Relaxed structures from a DFT study of these cases:
- a 2-atom Pt cluster on bare β-Si3N4(0001)
- a single Pt adatom on bare β-Si3N4(0001)
- a 3-atom Pt cluster on bare β-Si3N4(0001)
- a 4-atom Pt cluster on bare β-Si3N4(0001)
- a 5-atom Pt cluster on bare β-Si3N4(0001)
- a 6-atom Pt cluster on bare β-Si3N4(0001)

They can include metastable forms and reference structures, such as a clean host or a free molecule. Learned potentials proposed many of the starting structures, and made any amorphous part.

A slab (H18N60Pt6Si45, net moment 2 μB), relaxed in PBEsol with the first 60 atoms held:
129
Lattice="13.1581 0 0 -6.5791 11.3953 0 0 0 25.8" pbc="T T F"
H 10.907 0.976 2
H 6.859 1.36 2
H 1.971 1.461 2
H 4.328 4.775 2
H 0.28 5.159 2
H 8.55 5.26 2
H -2.251 8.573 2
H 6.859 8.957 2
H 1.971 9.058 2
H 4.547 1.866 2.36
H -0.658 2.726 2.36
H 9.269 3.005 2.36
H -2.032 5.664 2.36
H 5.922 6.525 2.36
H 2.69 6.803 2.36
H 4.547 9.463 2.36
H -0.657 10.323 2.36
H -3.889 10.601 2.36
N 8.772 0 3.197
Si 10.487 0.212 3.197
Si 7.731 1.379 3.197
Si 1.52 2.207 3.197
N -0.204 2.392 3.197
N 4.609 2.426 3.197
N 8.752 2.779 3.197
N 2.193 3.798 3.197
Si 3.908 4.011 3.197
Si 1.152 5.177 3.197
Si 8.099 6.006 3.197
N -1.97 6.225 3.197
N 6.376 6.19 3.197
N 2.173 6.577 3.197
N -4.386 7.597 3.197
Si -2.672 7.809 3.197
Si 7.731 8.975 3.197
Si 1.52 9.804 3.197
N -0.204 9.989 3.197
N 4.609 10.023 3.197
N -4.406 10.375 3.197
N 4.386 0 4.649
N 10.985 1.02 4.649
N 1.97 1.372 4.649
N 6.782 1.406 4.649
Si 5.059 1.591 4.649
Si -1.152 2.42 4.649
Si 9.251 3.586 4.649
N -2.193 3.798 4.649
N 4.406 4.818 4.649
N 0.203 5.205 4.649
N 8.549 5.171 4.649
Si -1.52 5.39 4.649
Si 5.427 6.218 4.649
Si 2.672 7.384 4.649
N 4.386 7.597 4.649
N -2.173 8.617 4.649
N 1.97 8.969 4.649
N 6.782 9.003 4.649
Si 5.059 9.188 4.649
Si -1.152 10.017 4.649
Si -3.908 11.183 4.649
Si 10.492 0.198 6.075
Si 7.724 1.395 6.089
Si 1.499 2.201 6.082
N -0.229 2.357 6.112
N 4.631 2.403 6.112
N 8.714 2.823 6.12
N 2.178 3.79 6.121
Si 3.909 3.971 6.081
Si 1.163 5.19 6.103
Si 8.094 6.019 6.082
N -1.973 6.209 6.106
N 6.374 6.184 6.106
N 2.18 6.597 6.107
N -4.382 7.614 6.147
Si -2.65 7.806 6.116
Si 7.754 9.013 6.084
Si 1.483 9.798 6.098
N -0.233 9.98 6.129
N 4.675 10.037 6.124
N -4.401 10.42 6.132
N 2.194 11.392 6.14
N 10.939 1.018 7.55
N 10.939 3.761 7.549
N 4.336 4.842 7.482
Si 2.73 7.419 7.548
N 4.439 7.637 7.521
N 1.98 8.977 7.534
N 6.773 1.315 7.555
N 2.02 1.423 7.553
Si -1.151 2.41 7.629
Si 9.218 3.603 7.644
N 0.215 5.213 7.553
N 8.549 5.243 7.586
Si -1.528 5.329 7.563
Si 5.403 6.183 7.574
N -2.198 8.608 7.585
N 6.841 8.95 7.594
Si 5.117 9.211 7.619
Si -1.154 10.018 7.646
N 4.411 0.017 7.672
Si 5.031 1.655 7.687
Si -3.888 11.211 7.666
Si 10.379 0.068 8.818
Si 7.915 1.47 8.79
Si 1.372 2.388 8.801
Si 7.917 6.202 8.849
Si -5.11 9.05 8.814
N -0.235 2.418 9.042
N 4.623 2.533 9.045
Si 3.926 4.03 9.011
N -2.068 6.062 9.011
N 2.354 6.425 8.97
N 8.768 2.812 9.064
Si 1.06 5.18 9.086
N 6.274 6.173 9.102
Si -2.465 7.74 9.084
Si 1.582 9.691 9.083
N -0.158 9.807 9.089
N 4.599 10.036 9.082
N -4.357 10.439 9.094
N 8.72 0.016 9.249
N 2.157 3.809 9.289
N -4.323 7.595 9.324
Pt 4.191 6.182 9.976
Pt 3.343 8.875 10.265
Pt -0.648 8.395 10.417
Pt -0.725 5.827 10.515
Pt 1.69 6.994 10.812
Pt -0.005 7.152 12.614

A slab (H18N60Pt6Si45, net moment 2 μB), relaxed in rev-vdW-DF2 with the first 60 atoms held:
129
Lattice="13.1581 0 0 -6.5791 11.3953 0 0 0 25.8" pbc="T T F"
H 10.907 0.976 2
H 6.859 1.36 2
H 1.971 1.461 2
H 4.328 4.775 2
H 0.28 5.159 2
H 8.55 5.26 2
H -2.251 8.573 2
H 6.859 8.957 2
H 1.971 9.058 2
H 4.547 1.866 2.36
H -0.658 2.726 2.36
H 9.269 3.005 2.36
H -2.032 5.664 2.36
H 5.922 6.525 2.36
H 2.69 6.803 2.36
H 4.547 9.463 2.36
H -0.657 10.323 2.36
H -3.889 10.601 2.36
N 8.772 0 3.197
Si 10.487 0.212 3.197
Si 7.731 1.379 3.197
Si 1.52 2.207 3.197
N -0.204 2.392 3.197
N 4.609 2.426 3.197
N 8.752 2.779 3.197
N 2.193 3.798 3.197
Si 3.908 4.011 3.197
Si 1.152 5.177 3.197
Si 8.099 6.006 3.197
N -1.97 6.225 3.197
N 6.376 6.19 3.197
N 2.173 6.577 3.197
N -4.386 7.597 3.197
Si -2.672 7.809 3.197
Si 7.731 8.975 3.197
Si 1.52 9.804 3.197
N -0.204 9.989 3.197
N 4.609 10.023 3.197
N -4.406 10.375 3.197
N 4.386 0 4.649
N 10.985 1.02 4.649
N 1.97 1.372 4.649
N 6.782 1.406 4.649
Si 5.059 1.591 4.649
Si -1.152 2.42 4.649
Si 9.251 3.586 4.649
N -2.193 3.798 4.649
N 4.406 4.818 4.649
N 0.203 5.205 4.649
N 8.549 5.171 4.649
Si -1.52 5.39 4.649
Si 5.427 6.218 4.649
Si 2.672 7.384 4.649
N 4.386 7.597 4.649
N -2.173 8.617 4.649
N 1.97 8.969 4.649
N 6.782 9.003 4.649
Si 5.059 9.188 4.649
Si -1.152 10.017 4.649
Si -3.908 11.183 4.649
Si 10.491 0.195 6.079
Si 7.724 1.396 6.094
Si 1.499 2.201 6.089
N -0.229 2.358 6.117
N 4.633 2.403 6.118
N 8.716 2.824 6.125
N 2.18 3.792 6.124
Si 3.912 3.974 6.09
Si 1.162 5.192 6.109
Si 8.092 6.02 6.086
N -1.97 6.209 6.11
N 6.371 6.183 6.111
N 2.179 6.601 6.114
N -4.382 7.615 6.148
Si -2.648 7.806 6.122
Si 7.752 9.015 6.092
Si 1.484 9.794 6.107
N -0.234 9.976 6.136
N 4.672 10.032 6.131
N -4.401 10.421 6.137
N 2.192 11.39 6.14
N 4.333 4.838 7.502
N 4.433 7.632 7.55
N 10.936 1.017 7.554
N 6.779 1.32 7.568
N 2.014 1.424 7.565
Si -1.154 2.405 7.636
N 10.942 3.762 7.556
N 0.216 5.216 7.565
N 8.553 5.247 7.59
Si -1.528 5.333 7.571
Si 5.405 6.179 7.586
Si 2.721 7.414 7.566
N -2.195 8.602 7.598
N 1.98 8.98 7.553
N 6.839 8.956 7.605
Si 5.113 9.209 7.633
N 4.412 0.014 7.679
Si 5.038 1.653 7.697
Si 9.22 3.61 7.652
Si -1.152 10.013 7.658
Si -3.89 11.213 7.676
Si 10.396 0.089 8.85
Si 7.902 1.49 8.825
Si 1.367 2.367 8.834
Si 7.931 6.182 8.88
Si -5.136 9.056 8.852
Si 3.929 4.021 9.038
N -2.077 6.064 9.018
N 2.338 6.433 8.998
N -0.245 2.4 9.058
N 4.631 2.524 9.064
N 8.765 2.831 9.081
Si 1.058 5.181 9.103
N 6.286 6.166 9.107
Si -2.473 7.741 9.103
Si 1.584 9.708 9.101
N -0.157 9.812 9.109
N 4.598 10.042 9.096
N -4.358 10.439 9.108
N 8.727 0.035 9.255
N 2.151 3.801 9.298
N -4.33 7.598 9.34
Pt 4.197 6.161 10.045
Pt 3.326 8.895 10.33
Pt -0.739 5.794 10.55
Pt -0.678 8.402 10.465
Pt 1.692 6.977 10.887
Pt -0.036 7.135 12.683
